Relaxed structures from a DFT study of gaseous CBrI3; name: bromotriiodomethane

They can include metastable forms and fragments. An ion may have rearranged or come apart. Learned potentials proposed many of the starting structures.

The neutral form of CBrI3 (1 Br, 1 C and 3 I atoms, singlet), relaxed in ωB97X-D3(BJ):
5
pbc="F F F"
C 0.028 -0.022 -0.016
Br 1.423 -1.084 -0.802
I 0.683 1.986 0.164
I -0.44 -0.782 1.906
I -1.693 -0.098 -1.251

The cation of CBrI3 (1 Br, 1 C and 3 I atoms, charge +1, doublet), relaxed in ωB97X-D3(BJ):
5
pbc="F F F"
C 0.092 -0.144 0.051
Br 1.445 -1.163 -0.776
I 0.488 1.952 -0.018
I -0.43 -0.816 1.96
I -1.596 0.171 -1.217

The anion of CBrI3 (1 Br, 1 C and 3 I atoms, charge -1, doublet), relaxed in ωB97X-D3(BJ):
5
pbc="F F F"
C -0.007 -0.121 -0.025
Br 1.4 -1.178 -0.832
I 0.817 2.381 0.213
I -0.464 -0.902 1.908
I -1.746 -0.18 -1.263
